Relaxed point defects in SnMg2O4 (Imma)

Each is one defect in a periodic cell, named by the atoms that it adds and removes. Nearby atoms may have rearranged, and its site needn't be the most stable one. Unless it was free, the lattice is the bulk crystal's, which may come from another functional.

Mg in place of one Sn atom (Mg53O104Sn25, charge -2), relaxed in r2SCAN:
182
Lattice="-3.0229 -3.1083 12.8931 -9.0686 9.3249 4.2977 -6.0458 -12.4331 0" pbc="T T T"
Mg 0 0 0
Mg -3.003 -4.644 1.165
O -6.046 -6.322 2.039
O -6.048 -2.993 2.034
O -6.057 -0.114 2.033
O -6.044 -9.196 2.061
Mg -7.549 -7.785 2.142
Mg -4.54 -7.781 2.14
Mg -7.557 -1.554 2.149
Mg -4.527 -1.552 2.149
Mg -1.469 -1.485 2.091
Mg -4.534 4.662 2.149
O -9.08 -9.211 2.272
O -9.066 -6.331 2.265
O -3.035 -2.991 2.273
O -3.059 -0.102 2.278
Mg -6.047 -10.921 3.078
Mg -12.141 -4.655 3.144
Mg -6.039 -4.662 3.121
Mg -6.043 1.556 3.123
O -7.66 -10.872 4.341
Sn -9.072 -9.325 4.297
O -10.487 -7.766 4.268
O -7.659 -7.766 4.269
O -4.432 -7.765 4.267
Sn -9.072 -6.213 4.293
O -13.673 -4.694 4.34
O -10.478 -4.659 4.327
O -7.65 -4.66 4.33
O -4.437 -4.661 4.339
Sn -9.072 -3.107 4.297
Sn -3.015 -3.1 4.291
O -10.476 -1.552 4.267
O -7.654 -1.55 4.266
O -4.446 -1.553 4.273
O -1.619 -1.552 4.278
O -13.673 -1.523 4.254
Sn -9.073 0.009 4.296
Sn -3.021 -0.001 4.298
O -10.483 1.558 4.331
O -7.657 1.558 4.33
O -4.446 1.556 4.347
Sn -9.071 3.136 4.298
O -10.478 4.664 4.253
O -7.661 4.663 4.253
Sn -9.069 6.306 4.282
Mg -12.139 -1.558 5.448
Mg -6.046 -7.776 5.467
Mg -6.047 -1.551 5.481
Mg -6.071 4.687 5.464
O -9.071 -9.434 6.331
O -9.066 -6.103 6.327
O -9.059 -3.223 6.328
O -3.024 -3.225 6.328
O -9.065 0.114 6.329
O -3.028 0.113 6.335
O -9.069 2.99 6.333
O -9.068 6.313 6.336
Mg -7.558 -10.88 6.446
Mg -10.587 -4.659 6.445
Mg -7.556 -4.664 6.444
Mg -4.532 -4.662 6.449
Mg -13.646 -4.592 6.388
O -15.114 -3.227 6.363
Mg -10.58 1.556 6.443
Mg -7.559 1.559 6.444
Mg -4.537 1.557 6.45
O -6.047 -9.436 6.566
O -12.08 -6.096 6.57
O -6.046 -6.11 6.562
O -12.055 -3.208 6.573
O -6.049 -3.225 6.562
O -12.08 0.116 6.569
O -6.051 0.12 6.567
O -12.088 3.002 6.563
O -6.049 3.006 6.563
Mg -9.075 -7.768 7.42
Mg -9.077 -1.556 7.417
Mg -3.022 -1.562 7.434
Mg -9.068 4.674 7.408
O -7.465 -4.667 8.549
O -10.677 -10.875 8.558
O -7.464 -10.878 8.556
Sn -6.048 -9.33 8.601
O -10.678 -7.77 8.634
O -7.463 -7.771 8.626
Sn -12.097 -6.209 8.587
Sn -6.044 -6.215 8.598
O -13.493 -4.661 8.577
O -10.668 -4.66 8.57
O -4.634 -4.668 8.553
Sn -12.095 -3.107 8.592
Sn -6.042 -3.11 8.599
O -7.469 -1.557 8.621
O -4.644 -1.556 8.614
O -13.503 -1.548 8.638
O -10.672 -1.55 8.642
Sn -12.093 -0.002 8.593
Sn -6.04 -0.007 8.604
O -10.674 1.555 8.565
O -7.459 1.553 8.557
Sn -12.089 3.113 8.59
Sn -6.046 3.108 8.596
O -10.674 4.661 8.635
O -7.46 4.659 8.633
Mg -9.069 -10.89 9.783
Mg -15.115 -4.655 9.757
Mg -9.06 -4.661 9.775
Mg -9.062 1.552 9.771
O -12.088 -9.223 10.628
O -6.049 -9.219 10.628
O -12.086 -6.336 10.624
O -6.057 -6.333 10.622
O -12.089 -2.992 10.629
O -6.082 -3.008 10.618
O -12.091 -0.107 10.63
O -6.057 -0.121 10.621
O -12.09 3.22 10.625
Mg -13.6 -7.773 10.741
Mg -10.578 -7.776 10.747
Mg -7.557 -7.773 10.748
Mg -13.605 -1.555 10.742
Mg -10.581 -1.552 10.747
Mg -7.55 -1.558 10.746
Mg -10.579 4.664 10.746
O -3.023 -2.99 10.829
Mg -4.491 -1.625 10.803
O -9.069 -12.529 10.855
O -9.068 -9.207 10.858
O -15.109 -6.329 10.856
O -9.072 -6.33 10.862
O -15.113 -2.991 10.863
O -9.078 -2.993 10.863
O -9.071 -0.114 10.864
O -9.066 3.218 10.86
Mg -12.066 -10.903 11.727
Mg -12.09 -4.665 11.71
Mg -5.998 -4.659 11.743
Mg -12.091 1.559 11.724
O -13.691 -7.773 12.844
O -10.477 4.656 12.85
Sn -9.068 -12.523 12.909
O -10.476 -10.88 12.938
O -7.659 -10.88 12.938
Sn -9.066 -9.352 12.893
O -10.48 -7.774 12.861
O -7.654 -7.775 12.86
Sn -15.116 -6.216 12.893
Sn -9.064 -6.225 12.896
O -16.518 -4.664 12.913
O -13.691 -4.663 12.918
O -10.483 -4.666 12.925
O -7.661 -4.664 12.924
O -4.464 -4.694 12.937
Sn -15.122 -3.116 12.9
Sn -9.065 -3.11 12.894
O -13.7 -1.556 12.852
O -10.487 -1.556 12.861
O -7.659 -1.557 12.864
O -4.464 -1.523 12.851
Sn -9.065 -0.004 12.898
O -13.705 1.548 12.924
O -10.478 1.549 12.922
O -7.65 1.55 12.923
Sn -9.065 3.109 12.894
Mg -5.996 -1.561 14.047
Mg -12.095 -7.773 14.068
Mg -12.099 -1.555 14.07
Mg -12.09 4.705 14.113
O -15.078 -6.114 14.913
O -15.103 -3.226 14.918
O -9.071 0.115 14.926
O -9.057 2.994 14.919
Mg -13.61 -4.664 15.042
Mg -10.588 1.568 15.05
Mg -16.669 -4.732 15.1
Mg -13.597 1.565 15.051
O -12.093 2.98 15.13
O -12.08 -6.102 15.158
O -12.089 -3.224 15.157
O -12.092 0.106 15.152
Mg -15.134 -1.573 16.026
